Relaxed point defects in Ca5Ga2As6 (Pbam)

Each is one defect in a periodic cell, named by the atoms that it adds and removes. Nearby atoms may have rearranged, and its site needn't be the most stable one. Unless it was free, the lattice is the bulk crystal's, which may come from another functional.

Ga in place of one As atom (As35Ca30Ga13, charge +2), relaxed in r2SCAN:
78
Lattice="-11.3798 0 0 0 0 -12.4294 0 -13.1688 0" pbc="T T T"
As -7.562 -8.951 -12.405
Ca -1.018 -3.297 -12.399
As -9.599 -11.933 -10.365
As -5.484 -11.934 -10.373
Ga -7.662 -10.398 -10.359
Ga -2.068 -9.573 -10.367
As -3.853 -7.901 -10.369
As -0.126 -5.475 -10.373
As -7.426 -5.264 -10.364
Ga -9.355 -3.741 -10.357
Ga -3.74 -2.78 -10.364
As -1.796 -1.257 -10.363
As -5.917 -1.223 -10.354
Ga -11.304 -7.839 -10.324
Ca -7.688 -12.999 -8.285
As -1.839 -10.817 -8.259
Ca -10.335 -9.967 -8.272
Ca -4.717 -9.92 -8.277
As -7.574 -8.952 -8.312
Ca -5.706 -6.577 -8.294
As -3.85 -4.19 -8.296
Ca -6.674 -3.254 -8.276
Ca -1.015 -3.293 -8.328
As -9.547 -2.403 -8.278
Ca -3.714 -0.217 -8.28
Ca -0.007 -0.034 -8.29
Ca -2.108 -6.697 -8.194
Ca -9.318 -6.303 -8.233
As -11.199 -7.79 -6.332
As -9.607 -11.91 -6.208
As -5.494 -11.929 -6.231
Ga -7.671 -10.372 -6.215
Ga -2.003 -9.37 -6.22
As -3.962 -7.88 -6.22
As -0.202 -5.362 -6.237
As -7.442 -5.277 -6.197
Ga -9.391 -3.77 -6.194
Ga -3.711 -2.799 -6.213
As -1.768 -1.293 -6.223
As -5.898 -1.22 -6.209
As -1.84 -10.763 -4.158
Ca -10.376 -9.863 -4.154
Ca -4.714 -9.907 -4.155
Ca -2.038 -6.754 -4.154
Ca -7.678 -12.985 -4.147
As -7.553 -8.957 -4.149
Ca -5.702 -6.579 -4.149
Ca -9.373 -6.389 -4.143
As -3.848 -4.2 -4.146
Ca -1.013 -3.304 -4.141
Ca -6.676 -3.247 -4.142
As -9.546 -2.381 -4.139
Ca -3.696 -0.186 -4.149
Ca -0.012 -0.001 -4.147
As -9.6 -11.898 -2.086
As -5.476 -11.93 -2.09
Ga -7.66 -10.368 -2.076
Ga -1.999 -9.372 -2.094
As -3.956 -7.879 -2.092
As -0.2 -5.366 -2.071
As -7.44 -5.279 -2.089
Ga -9.391 -3.775 -2.088
Ga -3.716 -2.792 -2.082
As -1.771 -1.285 -2.075
As -5.897 -1.218 -2.067
As -11.193 -7.795 -1.976
As -1.835 -10.812 -0.051
Ca -2.092 -6.723 -0.099
Ca -9.314 -6.315 -0.059
Ca -7.681 -12.996 -0.013
Ca -10.341 -9.96 -0.022
Ca -4.716 -9.918 -0.029
Ca -5.694 -6.573 -0.005
As -3.845 -4.191 0
Ca -6.671 -3.25 -0.014
As -9.548 -2.406 -0.005
Ca -3.709 -0.206 -0.007
Ca -0.003 -0.035 -0.008

Ga in place of one As atom (As35Ca30Ga13, charge -2, atomic moments summing to 0.9 μB), relaxed in r2SCAN:
78
Lattice="-11.3798 0 0 0 0 -12.4294 0 -13.1688 0" pbc="T T T"
Ca -7.684 -12.992 -12.425
As -1.892 -10.84 -12.391
Ca -4.666 -9.894 -12.417
As -9.517 -2.335 -12.395
As -9.594 -11.927 -10.353
As -5.496 -11.942 -10.362
Ga -7.682 -10.364 -10.362
Ga -1.845 -9.259 -10.378
As -3.963 -7.865 -10.377
Ga -11.077 -7.818 -10.357
As -0.208 -5.354 -10.37
As -7.469 -5.287 -10.375
Ga -9.477 -3.811 -10.368
Ga -3.736 -2.789 -10.369
As -1.806 -1.25 -10.36
As -5.915 -1.24 -10.349
Ca -0.015 -13.166 -8.29
Ca -7.69 -12.986 -8.287
As -1.861 -10.783 -8.309
Ca -10.38 -9.861 -8.311
Ca -4.662 -9.884 -8.319
As -7.522 -8.985 -8.273
Ca -2.015 -6.771 -8.314
Ca -5.698 -6.592 -8.308
Ca -9.372 -6.406 -8.298
As -3.859 -4.201 -8.297
Ca -6.716 -3.282 -8.293
Ca -1.002 -3.324 -8.344
As -9.545 -2.386 -8.289
Ca -3.696 -0.17 -8.287
As -9.614 -11.886 -6.22
As -5.488 -11.939 -6.235
Ga -7.665 -10.373 -6.212
Ga -1.975 -9.405 -6.236
As -3.914 -7.856 -6.207
As -11.181 -7.819 -6.225
As -0.227 -5.352 -6.228
As -7.483 -5.315 -6.204
Ga -9.44 -3.792 -6.22
Ga -3.717 -2.813 -6.221
As -1.773 -1.303 -6.229
As -5.898 -1.241 -6.219
Ca -7.685 -12.99 -4.161
As -1.87 -10.829 -4.189
As -9.52 -2.344 -4.183
Ca -3.704 -0.188 -4.162
Ca -0.008 -0.004 -4.157
Ca -10.408 -9.872 -4.107
Ca -4.683 -9.899 -4.147
As -7.552 -8.976 -4.138
Ca -1.939 -6.787 -4.089
Ca -5.697 -6.589 -4.12
Ca -9.459 -6.396 -4.087
As -3.843 -4.204 -4.141
Ca -6.708 -3.277 -4.145
Ca -0.988 -3.304 -4.11
As -9.588 -11.953 -2.078
As -5.484 -11.943 -2.084
Ga -7.665 -10.398 -2.076
Ga -1.918 -9.479 -2.057
As -3.903 -7.903 -2.079
As -7.489 -5.269 -2.077
As -0.155 -5.21 -2.071
Ga -9.484 -3.715 -2.069
Ga -3.725 -2.781 -2.075
As -5.908 -1.237 -2.074
As -1.806 -1.229 -2.078
As -11.248 -7.966 -2.035
Ca -9.418 -6.414 -0.051
Ca -0.018 -13.167 0.001
Ca -10.399 -9.897 -0.007
As -7.538 -8.992 -0.024
Ca -1.969 -6.757 -0.046
Ca -5.698 -6.592 -0.015
As -3.848 -4.193 -0.014
Ca -6.713 -3.272 -0.005
Ca -0.981 -3.299 0.001
Ca -3.708 -0.167 -0.001

Ga in place of one As atom (As35Ca30Ga13, charge -4), relaxed in r2SCAN:
78
Lattice="-11.3798 0 0 0 0 -12.4294 0 -13.1688 0" pbc="T T T"
Ca -7.682 -12.987 -12.416
As -1.926 -10.883 -12.351
Ca -4.662 -9.879 -12.412
As -9.484 -2.296 -12.355
Ca -3.711 -0.178 -12.41
Ca -0.022 -0.002 -12.42
As -9.609 -11.912 -10.366
As -5.522 -11.934 -10.365
Ga -7.728 -10.335 -10.362
Ga -1.864 -9.276 -10.356
Ga -11.075 -7.814 -10.354
As -3.945 -7.836 -10.362
As -0.204 -5.387 -10.367
As -7.486 -5.32 -10.364
Ga -9.458 -3.81 -10.364
Ga -3.696 -2.823 -10.361
As -5.89 -1.25 -10.36
As -1.792 -1.28 -10.36
As -1.93 -10.881 -8.384
As -9.484 -2.295 -8.362
Ca -7.681 -12.985 -8.316
Ca -10.439 -9.917 -8.262
Ca -4.668 -9.881 -8.316
As -7.555 -8.978 -8.267
Ca -5.703 -6.59 -8.261
As -3.837 -4.203 -8.278
Ca -6.718 -3.286 -8.291
Ca -0.946 -3.296 -8.278
Ca -3.709 -0.178 -8.306
Ca -0.02 -0.005 -8.308
Ca -1.968 -6.751 -8.183
Ca -9.428 -6.394 -8.155
Ga -1.911 -9.57 -6.255
As -9.583 -11.973 -6.234
As -5.494 -11.936 -6.233
Ga -7.695 -10.389 -6.218
As -11.312 -8.095 -6.241
As -3.898 -7.916 -6.206
As -7.496 -5.246 -6.194
As -0.077 -5.09 -6.219
Ga -9.5 -3.608 -6.22
Ga -3.69 -2.787 -6.216
As -5.896 -1.238 -6.227
As -1.801 -1.212 -6.227
Ca -7.662 -12.968 -4.154
As -1.941 -10.944 -4.162
Ca -10.461 -9.921 -4.157
Ca -1.802 -6.799 -4.153
Ca -4.681 -9.896 -4.149
As -7.583 -8.98 -4.15
Ca -5.696 -6.587 -4.148
Ca -9.601 -6.378 -4.147
As -3.811 -4.195 -4.149
Ca -6.709 -3.271 -4.145
Ca -0.922 -3.257 -4.141
As -9.438 -2.207 -4.135
Ca -3.722 -0.2 -4.143
Ca -0.009 -0.003 -4.147
As -9.586 -11.973 -2.069
As -5.494 -11.937 -2.066
Ga -7.694 -10.391 -2.083
As -11.313 -8.11 -2.053
As -3.895 -7.916 -2.095
As -7.495 -5.252 -2.096
As -0.074 -5.095 -2.077
Ga -9.495 -3.611 -2.07
Ga -3.696 -2.786 -2.078
As -5.895 -1.239 -2.064
As -1.809 -1.21 -2.059
Ga -1.91 -9.576 -2.046
Ca -1.964 -6.75 -0.126
Ca -9.432 -6.396 -0.132
Ca -10.431 -9.913 -0.036
As -7.555 -8.981 -0.03
Ca -5.699 -6.593 -0.034
As -3.834 -4.203 -0.017
Ca -6.715 -3.286 -0.005
Ca -0.943 -3.294 -0.016

Ga in place of one As atom (As35Ca30Ga13, charge -1, atomic moments summing to 0.4 μB), relaxed in r2SCAN:
78
Lattice="-11.3798 0 0 0 0 -12.4294 0 -13.1688 0" pbc="T T T"
As -1.861 -10.79 -12.427
Ca -10.372 -9.87 -12.403
Ca -4.669 -9.897 -12.411
Ca -2.022 -6.76 -12.416
Ca -5.697 -6.591 -12.416
Ca -9.365 -6.414 -12.417
Ca -1.009 -3.318 -12.392
As -9.592 -11.934 -10.36
As -5.488 -11.947 -10.368
Ga -7.668 -10.378 -10.36
Ga -1.847 -9.26 -10.365
As -3.971 -7.879 -10.365
As -0.204 -5.357 -10.376
As -7.46 -5.271 -10.361
Ga -9.478 -3.811 -10.361
Ga -3.749 -2.781 -10.365
As -5.92 -1.236 -10.356
As -1.809 -1.245 -10.365
Ga -11.085 -7.813 -10.346
Ca -0.016 -13.166 -8.288
Ca -7.687 -12.988 -8.286
As -1.859 -10.791 -8.307
Ca -10.373 -9.871 -8.315
Ca -4.667 -9.897 -8.317
As -7.52 -8.992 -8.276
Ca -2.021 -6.761 -8.318
Ca -5.697 -6.591 -8.309
Ca -9.363 -6.414 -8.299
As -3.861 -4.195 -8.295
Ca -6.711 -3.27 -8.291
Ca -1.01 -3.319 -8.343
As -9.547 -2.381 -8.286
Ca -3.701 -0.171 -8.285
As -9.61 -11.891 -6.214
As -5.483 -11.943 -6.223
Ga -7.654 -10.379 -6.215
Ga -1.974 -9.403 -6.245
As -3.921 -7.87 -6.223
As -11.179 -7.811 -6.234
As -0.226 -5.356 -6.24
As -7.473 -5.302 -6.215
Ga -9.438 -3.796 -6.225
Ga -3.734 -2.801 -6.224
As -1.778 -1.298 -6.225
As -5.908 -1.237 -6.208
As -1.84 -10.78 -4.154
Ca -4.687 -9.899 -4.151
Ca -1.99 -6.795 -4.152
Ca -1.016 -3.327 -4.151
Ca -3.698 -0.193 -4.15
Ca -7.693 -12.985 -4.147
Ca -10.382 -9.85 -4.146
As -7.54 -8.972 -4.145
Ca -5.694 -6.59 -4.148
Ca -9.408 -6.391 -4.143
As -3.855 -4.206 -4.149
Ca -6.705 -3.276 -4.146
As -9.553 -2.398 -4.143
Ca -0.007 -0.004 -4.149
As -9.613 -11.889 -2.077
As -5.48 -11.941 -2.084
Ga -7.654 -10.381 -2.075
Ga -1.975 -9.407 -2.059
As -3.92 -7.871 -2.077
As -0.225 -5.36 -2.08
As -7.472 -5.301 -2.074
Ga -9.435 -3.794 -2.063
Ga -3.735 -2.799 -2.076
As -1.779 -1.296 -2.079
As -5.907 -1.236 -2.076
As -11.181 -7.815 -2.037
Ca -0.017 -13.165 -0.009
Ca -7.686 -12.987 -0.009
As -7.525 -8.989 -0.015
As -3.86 -4.195 -0.005
Ca -6.709 -3.269 -0.001
As -9.546 -2.379 -0.002
Ca -3.701 -0.17 -0.013

Ga in place of one As atom (As35Ca30Ga13, charge -3, atomic moments summing to 0.4 μB), relaxed in r2SCAN:
78
Lattice="-11.3798 0 0 0 0 -12.4294 0 -13.1688 0" pbc="T T T"
Ca -0.019 -13.166 -12.42
Ca -7.679 -12.987 -12.416
Ca -4.668 -9.894 -12.416
Ca -3.717 -0.174 -12.416
As -1.928 -10.893 -12.346
As -9.485 -2.282 -12.35
As -5.504 -11.94 -10.352
Ga -7.695 -10.353 -10.365
Ga -1.845 -9.26 -10.383
As -3.955 -7.854 -10.386
Ga -11.07 -7.82 -10.377
As -0.209 -5.352 -10.377
As -7.477 -5.3 -10.385
Ga -9.473 -3.811 -10.375
Ga -3.723 -2.797 -10.368
As -1.803 -1.255 -10.35
As -9.598 -11.919 -10.348
As -5.909 -1.244 -10.344
Ca -0.016 -13.165 -8.291
Ca -7.693 -12.987 -8.289
As -1.866 -10.778 -8.306
Ca -10.391 -9.852 -8.315
Ca -4.658 -9.874 -8.318
As -7.525 -8.977 -8.275
Ca -2.006 -6.778 -8.316
Ca -5.697 -6.592 -8.307
Ca -9.381 -6.402 -8.301
As -3.857 -4.209 -8.297
Ca -6.721 -3.292 -8.294
Ca -0.996 -3.333 -8.345
As -9.543 -2.393 -8.289
Ca -3.694 -0.168 -8.283
As -9.618 -11.879 -6.232
As -5.496 -11.935 -6.237
Ga -7.677 -10.361 -6.213
Ga -1.975 -9.404 -6.226
As -11.176 -7.82 -6.226
As -3.904 -7.844 -6.197
As -0.233 -5.35 -6.222
As -7.491 -5.327 -6.195
Ga -9.441 -3.795 -6.215
Ga -3.705 -2.824 -6.219
As -1.769 -1.31 -6.235
As -5.891 -1.245 -6.226
Ca -7.682 -12.985 -4.175
As -1.9 -10.878 -4.221
As -9.486 -2.291 -4.222
Ca -3.707 -0.193 -4.169
Ca -0.008 -0.005 -4.166
Ca -10.436 -9.892 -4.09
Ca -4.681 -9.896 -4.144
As -7.564 -8.979 -4.131
Ca -5.697 -6.59 -4.095
As -3.83 -4.203 -4.134
Ca -6.709 -3.28 -4.146
Ca -0.959 -3.285 -4.085
Ca -1.881 -6.791 -4.013
Ca -9.52 -6.395 -4.011
As -9.574 -12.001 -2.082
As -5.484 -11.945 -2.083
Ga -7.678 -10.412 -2.076
As -11.313 -8.114 -2.053
As -3.897 -7.934 -2.074
As -7.497 -5.234 -2.077
As -0.08 -5.07 -2.069
Ga -9.513 -3.602 -2.067
Ga -3.711 -2.77 -2.075
As -5.908 -1.237 -2.078
As -1.821 -1.183 -2.075
Ga -1.89 -9.583 -2.046
Ca -1.91 -6.757 -0.12
Ca -9.472 -6.408 -0.127
Ca -10.429 -9.914 -0.037
As -7.552 -8.993 -0.031
Ca -5.698 -6.591 -0.036
As -3.834 -4.191 -0.018
Ca -6.713 -3.273 -0.006
Ca -0.951 -3.282 -0.021

Ga in place of one As atom (As35Ca30Ga13, charge -5, atomic moments summing to 0.5 μB), relaxed in r2SCAN:
78
Lattice="-11.3798 0 0 0 0 -12.4294 0 -13.1688 0" pbc="T T T"
Ca -0.02 -13.166 -12.42
Ca -7.683 -12.984 -12.413
Ca -4.658 -9.873 -12.412
As -9.476 -2.286 -12.353
Ca -3.711 -0.176 -12.41
As -1.935 -10.889 -12.346
As -9.616 -11.901 -10.367
As -5.527 -11.928 -10.365
Ga -7.735 -10.327 -10.361
Ga -1.839 -9.261 -10.359
Ga -11.046 -7.822 -10.361
As -3.935 -7.831 -10.364
As -7.496 -5.326 -10.363
As -0.216 -5.341 -10.362
Ga -9.474 -3.815 -10.363
Ga -3.692 -2.827 -10.364
As -5.886 -1.254 -10.36
As -1.793 -1.275 -10.36
As -1.933 -10.887 -8.382
As -9.473 -2.282 -8.367
Ca -0.017 -13.167 -8.307
Ca -7.684 -12.981 -8.319
Ca -10.457 -9.894 -8.254
Ca -4.657 -9.872 -8.314
As -7.553 -8.977 -8.26
Ca -5.694 -6.591 -8.258
As -3.83 -4.206 -8.279
Ca -6.722 -3.295 -8.294
Ca -0.935 -3.295 -8.272
Ca -3.71 -0.175 -8.309
Ca -1.898 -6.773 -8.166
Ca -9.49 -6.4 -8.146
As -9.58 -11.984 -6.234
As -5.498 -11.938 -6.239
Ga -7.698 -10.392 -6.218
Ga -1.904 -9.599 -6.231
As -11.337 -8.117 -6.214
As -3.891 -7.919 -6.198
As -7.502 -5.251 -6.197
As -0.065 -5.054 -6.209
Ga -9.5 -3.589 -6.217
Ga -3.688 -2.788 -6.221
As -5.897 -1.243 -6.23
As -1.813 -1.199 -6.233
Ca -7.657 -12.961 -4.152
As -1.975 -10.994 -4.154
Ca -10.485 -9.933 -4.153
Ca -1.787 -6.797 -4.15
As -3.807 -4.193 -4.15
Ca -4.679 -9.899 -4.149
As -7.587 -8.988 -4.147
Ca -5.697 -6.59 -4.148
Ca -9.621 -6.385 -4.148
Ca -6.711 -3.274 -4.148
Ca -0.908 -3.246 -4.144
As -9.418 -2.182 -4.142
Ca -3.734 -0.217 -4.144
Ca -0.009 -0.005 -4.148
As -9.579 -11.983 -2.066
As -5.495 -11.938 -2.064
Ga -7.698 -10.391 -2.077
Ga -1.905 -9.606 -2.065
As -11.338 -8.128 -2.084
As -3.889 -7.919 -2.097
As -7.501 -5.253 -2.099
As -0.064 -5.062 -2.086
Ga -9.498 -3.593 -2.078
Ga -3.689 -2.789 -2.075
As -5.896 -1.243 -2.059
As -1.814 -1.199 -2.059
Ca -1.89 -6.777 -0.136
Ca -9.486 -6.402 -0.146
Ca -10.453 -9.893 -0.043
As -7.557 -8.977 -0.031
Ca -5.694 -6.592 -0.036
As -3.828 -4.209 -0.021
Ca -6.722 -3.294 -0.003
Ca -0.933 -3.297 -0.022

As in place of one Ca atom (As37Ca29Ga12, charge +1), loosely relaxed in r2SCAN:
78
Lattice="-11.3798 0 0 0 0 -12.4294 0 -13.1688 0" pbc="T T T"
As -10.373 -10.167 -12.414
As -7.521 -9.014 -12.424
As -9.678 -11.739 -10.477
As -5.457 -11.937 -10.368
As -3.909 -7.885 -10.366
As -11.145 -7.81 -10.353
As -0.223 -5.355 -10.355
As -7.482 -5.308 -10.366
Ga -9.438 -3.803 -10.373
Ga -3.742 -2.804 -10.354
As -1.799 -1.274 -10.362
As -5.924 -1.221 -10.352
Ga -7.578 -10.35 -10.346
Ga -1.902 -9.31 -10.318
Ca -0.038 -13.151 -8.288
Ca -7.635 -12.981 -8.255
As -1.823 -10.761 -8.283
Ca -4.661 -9.887 -8.281
Ca -10.381 -9.792 -8.255
As -7.522 -8.976 -8.272
Ca -1.999 -6.733 -8.277
Ca -5.698 -6.575 -8.29
Ca -9.401 -6.366 -8.284
As -3.859 -4.188 -8.285
Ca -6.713 -3.274 -8.296
Ca -1.008 -3.296 -8.298
As -9.546 -2.347 -8.314
Ca -3.698 -0.188 -8.285
As -9.592 -11.889 -6.208
As -5.464 -11.939 -6.221
Ga -7.628 -10.381 -6.21
Ga -1.962 -9.354 -6.215
As -3.918 -7.854 -6.216
As -11.175 -7.762 -6.211
As -7.48 -5.274 -6.213
As -0.215 -5.312 -6.225
Ga -9.415 -3.73 -6.213
Ga -3.726 -2.789 -6.217
As -1.779 -1.267 -6.216
As -5.905 -1.229 -6.207
Ca -7.637 -12.982 -4.167
Ca -4.665 -9.887 -4.15
Ca -10.388 -9.791 -4.168
As -7.524 -8.973 -4.15
Ca -2.001 -6.73 -4.159
As -3.856 -4.189 -4.151
Ca -0.036 -13.151 -4.141
As -1.828 -10.761 -4.149
Ca -5.697 -6.575 -4.14
Ca -9.395 -6.37 -4.138
Ca -6.711 -3.275 -4.13
Ca -1.002 -3.298 -4.143
As -9.54 -2.345 -4.112
Ca -3.697 -0.187 -4.148
As -5.463 -11.935 -2.075
Ga -7.589 -10.344 -2.076
Ga -1.903 -9.309 -2.114
As -3.911 -7.885 -2.066
As -11.152 -7.805 -2.063
As -7.481 -5.309 -2.061
As -0.227 -5.348 -2.088
Ga -9.436 -3.802 -2.056
Ga -3.739 -2.807 -2.082
As -1.796 -1.278 -2.074
As -5.919 -1.223 -2.065
As -9.688 -11.724 -1.944
Ca -7.66 -12.975 -0.001
As -1.608 -10.676 0
Ca -4.633 -9.903 -0.002
Ca -1.969 -6.778 -0.005
Ca -9.398 -6.558 0.001
Ca -5.694 -6.584 0
As -3.864 -4.19 -0.003
Ca -6.72 -3.283 0.001
Ca -1.012 -3.341 -0.005
As -9.548 -2.38 0.001
Ca -3.724 -0.269 -0.004
Ca -0.042 -0.078 -0.004

As in place of one Ca atom (As37Ca29Ga12, charge +3), relaxed in r2SCAN:
78
Lattice="-11.3798 0 0 0 0 -12.4294 0 -13.1688 0" pbc="T T T"
As -8.651 -6.727 -12.422
As -3.852 -4.156 -12.427
Ca -6.709 -3.268 -12.42
As -9.556 -2.416 -12.423
Ca -3.682 -0.167 -12.426
As -7.569 -5.483 -10.476
As -5.504 -11.906 -10.39
As -9.608 -11.848 -10.371
As -3.913 -7.884 -10.351
Ga -9.525 -3.89 -10.42
Ga -3.733 -2.767 -10.358
As -1.78 -1.273 -10.358
Ga -7.67 -10.359 -10.279
Ga -1.939 -9.362 -10.33
As -11.182 -7.764 -10.328
As -0.246 -5.395 -10.327
As -5.913 -1.193 -10.346
Ca -7.714 -13.006 -8.284
As -1.838 -10.789 -8.283
Ca -10.377 -9.883 -8.273
Ca -4.7 -9.908 -8.291
Ca -2.085 -6.765 -8.277
Ca -5.69 -6.621 -8.281
As -3.902 -4.194 -8.304
Ca -1.067 -3.29 -8.279
Ca -6.702 -3.24 -8.277
As -9.555 -2.456 -8.326
Ca -3.7 -0.169 -8.287
Ca -0.004 -0.018 -8.288
As -7.551 -8.956 -8.246
Ca -9.382 -6.409 -8.24
As -5.497 -11.958 -6.226
As -9.618 -11.912 -6.212
Ga -7.662 -10.411 -6.216
Ga -2.009 -9.397 -6.215
As -3.956 -7.889 -6.222
As -11.233 -7.786 -6.205
As -0.216 -5.383 -6.223
As -7.445 -5.279 -6.208
Ga -9.406 -3.784 -6.214
Ga -3.777 -2.79 -6.211
As -1.807 -1.293 -6.215
As -5.935 -1.232 -6.203
As -1.836 -10.786 -4.152
Ca -10.375 -9.882 -4.157
Ca -4.699 -9.908 -4.153
As -7.55 -8.955 -4.187
Ca -2.088 -6.765 -4.173
Ca -9.384 -6.412 -4.175
Ca -7.713 -13.008 -4.146
Ca -5.687 -6.622 -4.149
As -3.899 -4.193 -4.12
Ca -1.065 -3.289 -4.147
Ca -6.699 -3.237 -4.137
As -9.552 -2.455 -4.094
Ca -3.701 -0.168 -4.138
Ca -0.003 -0.016 -4.141
Ga -7.67 -10.357 -2.154
As -5.497 -11.906 -2.061
As -9.605 -11.848 -2.056
Ga -1.936 -9.361 -2.098
As -3.91 -7.883 -2.091
As -11.176 -7.759 -2.085
As -0.244 -5.394 -2.116
Ga -3.734 -2.766 -2.068
As -1.779 -1.273 -2.072
As -5.912 -1.194 -2.055
Ga -9.518 -3.885 -2.007
As -7.561 -5.478 -1.95
Ca 0 -13.145 0.001
Ca -7.722 -13.011 -0.001
As -1.765 -10.736 -0.003
Ca -4.566 -9.892 -0.007
Ca -10.313 -9.769 0.001
As -7.399 -8.94 -0.002
Ca -1.978 -6.807 -0.008
Ca -5.492 -6.563 0
Ca -1.03 -3.29 0.001

As in place of one Ca atom (As37Ca29Ga12, charge -1), relaxed in r2SCAN:
78
Lattice="-11.3798 0 0 0 0 -12.4294 0 -13.1688 0" pbc="T T T"
Ca -4.673 -9.893 -12.412
As -7.747 -9.094 -12.381
Ca -1.903 -6.744 -12.355
Ca -5.74 -6.575 -12.398
Ca -9.539 -6.396 -12.361
As -3.852 -4.178 -12.423
Ca -0.987 -3.248 -12.369
As -10.287 -10.056 -11.923
As -11.088 -8.137 -10.547
As -9.551 -11.964 -10.391
As -3.899 -7.877 -10.351
As -7.504 -5.253 -10.375
Ga -9.53 -3.703 -10.362
Ga -3.714 -2.745 -10.369
As -5.924 -1.207 -10.368
As -1.812 -1.155 -10.37
As -5.426 -11.937 -10.345
Ga -7.531 -10.433 -10.286
Ga -1.907 -9.418 -10.347
As -0.199 -5.139 -10.32
Ca -9.473 -6.387 -8.416
Ca -0.027 -13.154 -8.267
As -1.847 -10.799 -8.25
Ca -10.364 -9.883 -8.344
Ca -4.651 -9.874 -8.261
As -7.524 -8.972 -8.276
Ca -1.97 -6.692 -8.324
Ca -5.704 -6.559 -8.314
As -3.853 -4.162 -8.3
Ca -6.721 -3.269 -8.308
Ca -0.995 -3.245 -8.327
As -9.511 -2.301 -8.262
Ca -3.692 -0.171 -8.268
Ca -7.637 -12.989 -8.228
As -11.162 -7.794 -6.286
As -9.598 -11.87 -6.243
As -5.467 -11.927 -6.206
Ga -7.654 -10.36 -6.199
Ga -1.945 -9.355 -6.212
As -3.903 -7.836 -6.218
As -7.493 -5.314 -6.244
As -0.223 -5.337 -6.219
Ga -9.427 -3.776 -6.234
Ga -3.717 -2.794 -6.216
As -1.782 -1.264 -6.209
As -5.879 -1.233 -6.218
Ca -11.366 -13.162 -4.169
Ca -7.664 -13.024 -4.195
Ca -9.416 -6.381 -4.151
Ca -6.713 -3.289 -4.15
As -9.54 -2.393 -4.156
As -1.826 -10.74 -4.124
Ca -10.365 -9.852 -4.115
Ca -4.666 -9.873 -4.126
As -7.528 -8.96 -4.131
Ca -1.99 -6.76 -4.136
Ca -5.702 -6.575 -4.138
As -3.855 -4.195 -4.146
Ca -1.006 -3.306 -4.145
Ca -3.679 -0.167 -4.139
As -9.531 -12.011 -2.189
As -5.454 -11.92 -2.078
Ga -7.693 -10.42 -2.104
As -11.158 -7.791 -2.062
As -7.501 -5.312 -2.061
As -0.25 -5.327 -2.079
Ga -9.446 -3.78 -2.063
Ga -3.712 -2.79 -2.072
As -1.767 -1.271 -2.091
As -5.876 -1.225 -2.097
Ga -1.917 -9.321 -2.043
As -3.932 -7.855 -2.033
Ca -11.345 -13.051 -0.115
Ca -7.654 -12.994 -0.083
As -1.823 -10.768 -0.009
Ca -6.719 -3.265 -0.011
As -9.526 -2.315 -0.034
Ca -3.676 -0.173 -0.029

As in place of one Ca atom (As37Ca29Ga12, charge -3), relaxed in r2SCAN:
78
Lattice="-11.3798 0 0 0 0 -12.4294 0 -13.1688 0" pbc="T T T"
As -7.831 -9.127 -12.427
Ca -5.734 -6.547 -12.428
Ca -6.73 -3.252 -12.425
As -9.494 -2.242 -12.421
As -11.072 -8.242 -10.638
As -5.457 -11.92 -10.35
Ga -1.886 -9.444 -10.398
As -3.887 -7.861 -10.385
As -7.515 -5.262 -10.377
Ga -9.541 -3.674 -10.357
Ga -3.691 -2.745 -10.367
As -1.802 -1.15 -10.351
Ga -7.671 -10.477 -10.292
As -0.197 -5.095 -10.33
As -5.887 -1.219 -10.335
As -9.488 -12.11 -10.249
Ca -10.36 -9.925 -8.364
Ca -1.961 -6.696 -8.354
Ca -9.494 -6.393 -8.433
Ca -11.366 -13.161 -8.262
As -1.856 -10.791 -8.259
Ca -4.654 -9.862 -8.293
As -7.528 -8.965 -8.295
Ca -5.71 -6.566 -8.321
As -3.847 -4.177 -8.301
Ca -6.728 -3.291 -8.289
Ca -0.988 -3.241 -8.331
Ca -3.682 -0.151 -8.279
Ca -7.646 -13.03 -8.211
As -9.505 -2.332 -8.222
As -9.593 -11.865 -6.217
As -5.465 -11.92 -6.222
Ga -7.668 -10.337 -6.213
Ga -1.945 -9.349 -6.215
As -11.158 -7.797 -6.219
As -3.89 -7.809 -6.214
As -7.516 -5.354 -6.21
As -0.24 -5.338 -6.223
Ga -9.443 -3.808 -6.208
Ga -3.698 -2.803 -6.217
As -1.781 -1.259 -6.216
As -5.853 -1.242 -6.206
Ca -11.367 -13.164 -4.166
Ca -7.644 -13.034 -4.218
As -1.851 -10.786 -4.174
As -9.501 -2.331 -4.196
Ca -3.683 -0.154 -4.15
Ca -10.361 -9.928 -4.072
Ca -4.653 -9.864 -4.14
As -7.53 -8.968 -4.128
Ca -1.959 -6.691 -4.08
Ca -5.707 -6.567 -4.106
As -3.846 -4.177 -4.136
Ca -6.727 -3.293 -4.133
Ca -0.982 -3.242 -4.101
Ca -9.482 -6.406 -3.992
As -9.489 -12.11 -2.182
As -5.457 -11.923 -2.096
Ga -7.67 -10.479 -2.136
As -0.199 -5.091 -2.103
Ga -9.542 -3.674 -2.064
Ga -3.69 -2.747 -2.068
As -5.887 -1.222 -2.076
As -1.804 -1.149 -2.079
Ga -1.884 -9.442 -2.031
As -3.884 -7.859 -2.047
As -7.516 -5.263 -2.046
As -11.064 -8.247 -1.794
Ca -7.653 -12.979 -0.001
Ca -11.3 -12.927 0
As -1.968 -10.86 -0.003
As -10.333 -9.877 -0.006
Ca -4.698 -9.885 -0.003
Ca -1.79 -6.727 -0.004
Ca -9.649 -6.327 0.001
As -3.833 -4.163 -0.003
Ca -0.95 -3.189 -0.001
Ca -3.696 -0.169 0.001
